Relaxed surfaces of YAsS (Pnma)

Miller indices refer to the conventional cell with roughly a = 17.0 Å, b = 3.8 Å, c = 3.9 Å. A slab's termination, or an adsorbate's site, needn't be the most stable one. Unless it was free, the lattice is the bulk crystal's, which may come from another functional.

A (100) slab (4 As, 4 S and 4 Y atoms), relaxed in RPBE:
12
Lattice="3.8571 0 0 0 3.8826 0 0 0 30.3391" pbc="T T F"
S 0.964 0.954 7.564
Y 2.893 2.886 8.381
As 2.893 0.845 10.844
As 0.964 3.03 10.889
Y 0.964 1 13.384
S 2.893 2.932 14.083
S 0.964 0.991 16.256
Y 2.893 2.941 16.955
As 2.893 1.089 19.45
As 0.964 2.786 19.495
Y 0.964 0.944 21.958
S 2.893 2.896 22.775

A (100) slab with N added as an adsorbate (8 As, 1 N, 8 S and 8 Y atoms, net moment 1 μB), relaxed in RPBE with the first 16 atoms held:
25
Lattice="3.8571 3.8826 0 -3.8571 3.8826 0 0 0 30.3391" pbc="T T F"
S -2.893 4.837 6.314
S 0.964 4.837 6.314
Y -0.964 2.886 7.131
Y -0.964 6.768 7.131
As -2.893 3.03 9.639
As 0.964 3.03 9.639
As -0.964 4.727 9.594
As 2.893 4.727 9.594
Y 0.964 1 12.134
Y 0.964 4.883 12.134
S -0.964 2.932 12.833
S 2.893 2.932 12.833
S 0.964 0.991 15.006
S 0.964 4.874 15.006
Y -0.964 2.941 15.705
Y 2.893 2.941 15.705
As -2.901 3.046 18.242
As 0.97 3.047 18.242
As -0.964 4.816 18.232
As 2.894 4.837 18.173
Y 0.872 0.989 20.736
Y 1.058 4.871 20.736
N 2.892 3.628 21.365
S -0.964 2.956 21.545
S -0.964 6.085 22.232

A (100) slab (8 As, 8 S and 8 Y atoms), relaxed in RPBE with the first 16 atoms held:
24
Lattice="3.8571 3.8826 0 -3.8571 3.8826 0 0 0 30.3391" pbc="T T F"
S -2.893 4.837 6.314
S 0.964 4.837 6.314
Y -0.964 2.886 7.131
Y -0.964 6.768 7.131
As -2.893 3.03 9.639
As 0.964 3.03 9.639
As -0.964 4.727 9.594
As 2.893 4.727 9.594
Y 0.964 1 12.134
Y 0.964 4.883 12.134
S -0.964 2.932 12.833
S 2.893 2.932 12.833
S 0.964 0.991 15.006
S 0.964 4.874 15.006
Y -0.964 2.941 15.705
Y 2.893 2.941 15.705
As -0.964 1.067 18.212
As 0.964 2.843 18.227
As -0.964 4.95 18.213
As 0.964 6.725 18.228
Y 0.964 0.975 20.711
Y 0.965 4.858 20.711
S -0.964 2.915 21.529
S 2.893 2.916 21.53

A (100) slab with C added as an adsorbate (8 As, 1 C, 8 S and 8 Y atoms), relaxed in RPBE with the first 16 atoms held:
25
Lattice="3.8571 3.8826 0 -3.8571 3.8826 0 0 0 30.3391" pbc="T T F"
S -2.893 4.837 6.314
S 0.964 4.837 6.314
Y -0.964 2.886 7.131
Y -0.964 6.768 7.131
As -2.893 3.03 9.639
As 0.964 3.03 9.639
As -0.964 4.727 9.594
As 2.893 4.727 9.594
Y 0.964 1 12.134
Y 0.964 4.883 12.134
S -0.964 2.932 12.833
S 2.893 2.932 12.833
S 0.964 0.991 15.006
S 0.964 4.874 15.006
Y -0.964 2.941 15.705
Y 2.893 2.941 15.705
As -2.901 3.04 18.248
As 0.97 3.035 18.245
As -0.964 4.789 18.196
As 2.893 4.832 18.242
Y 1.029 1.082 20.714
Y 0.906 4.969 20.709
C -0.95 6.53 21.309
S -0.96 3.083 21.559
S 2.893 3.897 22.433

A (211) slab (16 As, 16 S and 16 Y atoms), relaxed in r2SCAN:
48
Lattice="5.4185 0 0 -0.043 17.8588 0 0 0 24.1961" pbc="T T F"
S 2.749 2.584 7.731
S 0.022 11.528 7.788
Y 0.041 2.017 7.962
Y 2.734 10.927 8.031
As 1.247 8.124 8.292
As 4.229 8.121 8.293
As 1.229 16.98 8.274
As 4.193 16.98 8.274
S 0.037 4.652 8.473
S 2.728 13.55 8.572
Y 2.745 5.25 8.744
Y 0.017 14.17 8.814
Y 2.753 1.14 10.233
Y 0.026 10.045 10.311
S 0.042 1.824 10.544
As 1.51 7.319 10.607
As 3.969 7.32 10.607
S 2.734 10.719 10.622
As 1.483 16.3 10.64
As 3.947 16.302 10.639
S 2.748 3.878 11.086
S 0.02 12.785 11.148
Y 0.037 4.601 11.265
Y 2.728 13.496 11.352
Y 0.045 0.253 12.844
Y 2.737 9.148 12.931
S 2.753 0.964 13.048
S 0.026 9.871 13.11
S 0.039 3.03 13.574
As 1.263 6.43 13.59
As 4.223 6.429 13.589
As 1.248 15.308 13.556
As 4.202 15.306 13.557
S 2.731 11.925 13.652
Y 2.748 3.704 13.885
Y 0.021 12.609 13.963
Y 2.714 17.438 15.382
Y 0.029 8.499 15.452
S 0.046 0.199 15.624
S 2.737 9.097 15.723
As 1.527 5.625 15.904
As 3.963 5.628 15.903
As 1.502 14.628 15.922
As 3.956 14.628 15.922
Y 0.04 2.822 16.165
Y 2.732 11.732 16.234
S 2.752 2.221 16.408
S 0.025 11.165 16.465

A (011) slab (16 As, 16 S and 16 Y atoms), relaxed in r2SCAN:
48
Lattice="5.4185 0 0 0 17.017 0 0 0 26.2155" pbc="T T F"
S 0.075 3.129 7.656
S 2.784 5.379 7.656
Y 2.784 2.66 8.032
Y 0.075 5.849 8.032
As 1.556 0.011 9.116
As 4.012 0.011 9.116
As 1.303 8.498 9.116
As 4.266 8.497 9.116
S 2.785 11.721 10.296
S 0.076 13.804 10.296
Y 0.076 11.052 10.406
Y 2.785 14.474 10.406
Y 0.075 2.454 10.462
S 2.784 3.218 10.548
S 0.075 5.291 10.548
Y 2.784 6.054 10.462
As 1.31 0.017 11.584
As 4.258 0.017 11.584
As 1.549 8.492 11.584
As 4.019 8.491 11.584
Y 2.785 10.989 12.981
S 0.075 11.672 13.043
S 2.785 13.854 13.043
Y 0.076 14.536 12.981
Y 2.784 2.481 13.234
S 0.075 3.163 13.173
S 2.784 5.345 13.173
Y 0.075 6.028 13.234
As 1.311 8.525 14.632
As 4.259 8.526 14.631
As 1.55 17 14.631
As 4.02 17 14.632
S 2.785 11.726 15.667
S 0.075 13.799 15.667
Y 0.075 2.543 15.809
Y 2.784 5.965 15.809
Y 0.075 10.963 15.753
Y 2.785 14.563 15.753
S 2.784 3.213 15.919
S 0.074 5.296 15.919
As 1.557 8.519 17.1
As 4.012 8.52 17.099
As 1.303 17.006 17.099
As 4.266 17.006 17.1
Y 2.785 11.168 18.184
Y 0.076 14.357 18.184
S 0.076 11.638 18.56
S 2.785 13.888 18.56

A (011) slab (24 As, 24 S and 24 Y atoms), relaxed in r2SCAN:
72
Lattice="5.4185 0 0 0 17.017 0 0 0 31.6339" pbc="T T F"
S 0.093 3.126 7.647
S 2.802 5.383 7.647
Y 2.802 2.639 8.002
Y 0.093 5.869 8.002
As 1.611 0.007 9.1
As 3.994 0.006 9.1
As 1.285 8.503 9.1
As 4.32 8.502 9.1
Y 0.093 2.437 10.438
Y 2.803 6.071 10.438
Y 0.096 11.031 10.445
S 2.805 11.727 10.361
S 0.096 13.799 10.361
Y 2.805 14.495 10.445
S 2.803 3.226 10.514
S 0.094 5.282 10.514
As 1.559 8.517 11.704
As 4.049 8.517 11.703
As 1.34 17.009 11.703
As 4.268 17.009 11.704
S 0.095 3.176 13.145
S 2.804 5.333 13.145
Y 2.805 11.029 13.054
S 0.096 11.669 13.1
S 2.805 13.856 13.1
Y 0.096 14.496 13.054
Y 2.804 2.483 13.168
Y 0.095 6.025 13.168
As 1.586 0.003 14.433
As 4.024 0.003 14.432
As 1.315 8.505 14.432
As 4.295 8.506 14.433
Y 0.097 2.469 15.822
Y 2.806 6.04 15.822
Y 0.097 10.977 15.812
S 2.806 11.696 15.774
S 0.097 13.829 15.774
Y 2.806 14.548 15.812
S 2.806 3.188 15.86
S 0.097 5.321 15.86
As 1.588 8.512 17.201
As 4.026 8.511 17.201
As 1.317 17.014 17.201
As 4.297 17.014 17.201
S 0.098 3.161 18.534
S 2.807 5.348 18.534
Y 2.807 10.992 18.466
S 0.098 11.684 18.489
S 2.807 13.841 18.489
Y 0.098 14.534 18.466
Y 2.807 2.521 18.58
Y 0.098 5.988 18.58
As 1.563 0.008 19.931
As 4.053 0.008 19.93
As 1.344 8.5 19.93
As 4.272 8.5 19.931
S 2.809 11.735 21.12
S 0.1 13.791 21.12
Y 0.098 2.522 21.188
Y 2.807 5.986 21.188
Y 0.1 10.946 21.196
Y 2.809 14.58 21.196
S 2.807 3.218 21.273
S 0.098 5.29 21.273
As 1.618 8.514 22.534
As 4.001 8.515 22.534
As 1.292 17.01 22.534
As 4.327 17.011 22.534
Y 2.809 11.148 23.631
Y 0.1 14.378 23.631
S 0.1 11.634 23.987
S 2.809 13.891 23.987
